Relaxed crystal structures

Zn2(AsO4)(OH) (P-1), relaxed in r2SCAN:
{"group": "P-1", "cell": {"a": 5.623, "b": 5.815, "c": 6.728, "alpha": 76.56, "beta": 75.98, "gamma": 87.94}, "sites": [["Zn", "2i", 0.0217, 0.234, 0.3127], ["Zn", "2i", 0.3929, 0.75, 0.9995], ["H", "2i", 0.4261, 0.4047, 0.3121], ["As", "2i", 0.1686, 0.254, 0.7748], ["O", "2i", 0.0451, 0.7523, 0.996], ["O", "2i", 0.0553, 0.1115, 0.6242], ["O", "2i", 0.2384, 0.535, 0.6414], ["O", "2i", 0.3526, 0.3906, 0.1983], ["O", "2i", 0.4229, 0.1172, 0.8333]]}

ZnH4As2O8 (I-42d), relaxed in r2SCAN:
{"group": "I-42d", "cell": {"a": 8.747, "c": 10.161}, "sites": [["Zn", "4a", 0, 0, 0], ["As", "8d", 0.2477, 0.25, 0.125], ["O", "16e", 0.1423, 0.0906, 0.1233], ["O", "16e", 0.3572, 0.2197, 0.2614], ["H", "16e", 0.4462, 0.2866, 0.2775]]}

ZnH4As2O8 (Fdd2), relaxed in r2SCAN:
{"group": "Fdd2", "cell": {"a": 12.694, "b": 11.563, "c": 10.065}, "sites": [["Zn", "8a", 0, 0, 0], ["As", "16b", 0.243, -0.0071, 0.1057], ["O", "16b", 0.1132, 0.9813, 0.1296], ["O", "16b", 0.2927, 0.1246, 0.1341], ["O", "16b", 0.2997, 0.8844, 0.1959], ["O", "16b", 0.269, 0.9618, 0.9427], ["H", "16b", 0.355, 0.9062, 0.2594], ["H", "16b", 0.3145, 0.8918, 0.9345]]}

Zn3(AsO4)2 (R3), relaxed in r2SCAN:
{"group": "R3", "cell": {"a": 14.163, "c": 9.413}, "sites": [["As", "9b", 0.2035, 0.9851, 0.75], ["As", "9b", 0.8046, 0.0194, 0.2571], ["Zn", "9b", 0.1928, 0.9812, 0.4163], ["Zn", "9b", 0.7962, 0.0141, 0.6051], ["Zn", "9b", 0.1761, 0.9795, 0.0736], ["O", "9b", 0.234, 0.1146, 0.7436], ["O", "9b", 0.7926, 0.8913, 0.251], ["O", "9b", 0.3285, 0.9922, 0.7423], ["O", "9b", 0.6824, 0.0072, 0.2673], ["O", "9b", 0.1312, 0.916, 0.891], ["O", "9b", 0.8756, 0.0845, 0.1143], ["O", "9b", 0.1295, 0.9168, 0.6017], ["O", "9b", 0.8743, 0.0763, 0.4135]]}

Zn2(AsO4)(OH) (Pnnm), relaxed in r2SCAN:
{"group": "Pnnm", "cell": {"a": 8.301, "b": 8.514, "c": 6.056}, "sites": [["Zn", "4e", 0, 0, 0.2479], ["Zn", "4g", 0.3644, 0.1346, 0.5], ["As", "4g", 0.2495, 0.2547, 0], ["O", "4g", 0.3927, 0.3711, 0.5], ["O", "4g", 0.4269, 0.3537, 0], ["O", "4g", 0.1047, 0.394, 0], ["O", "8h", 0.2289, 0.1363, 0.2236], ["H", "4g", 0.2853, 0.4148, 0.5]]}
